Relaxed surfaces of Pt5PbSi (P4/mmm)

Miller indices refer to the conventional cell with roughly a = 4.0 Å, c = 7.2 Å. A slab's termination, or an adsorbate's site, needn't be the most stable one. Unless it was free, the lattice is the bulk crystal's, which may come from another functional.

A (001) slab with CO added as an adsorbate (COPb2Pt10Si2), relaxed in RPBE with the first 8 atoms held:
16
Lattice="4.0522 4.0522 0 -4.0522 4.0522 0 0 0 19.5218" pbc="T T F"
Pb -2.026 2.026 5.73
Pb 2.026 2.026 5.73
Pt 0 0 6.168
Pt 0 4.052 6.168
Pt 0 2.026 8.19
Pt -2.026 4.052 8.19
Pt 2.026 4.052 8.19
Pt 0 6.078 8.19
Si 0 4.106 9.651
Si 0 8.05 9.651
Pt -2.025 4.047 11.012
Pt 2.027 4.056 11.011
Pt 0.006 2.026 11.064
Pt -0.004 6.078 11.071
C 0.014 2.024 12.94
O 0.02 2.024 14.095

A (001) slab with CO added as an adsorbate (COPb2Pt10Si2), relaxed in RPBE with the first 8 atoms held:
16
Lattice="4.0522 4.0522 0 -4.0522 4.0522 0 0 0 19.5218" pbc="T T F"
Pb -2.026 2.026 5.73
Pb 2.026 2.026 5.73
Pt 0 0 6.168
Pt 0 4.052 6.168
Pt 0 2.026 8.19
Pt -2.026 4.052 8.19
Pt 2.026 4.052 8.19
Pt 0 6.078 8.19
Si -4.046 4.057 9.644
Si 0.023 4.074 9.677
Pt 2.051 4.098 11.029
Pt 0.048 6.101 11.031
Pt 0.047 2.024 11.129
Pt -2.025 4.095 11.131
C 1.233 1.233 12.606
O 1.415 1.416 13.753
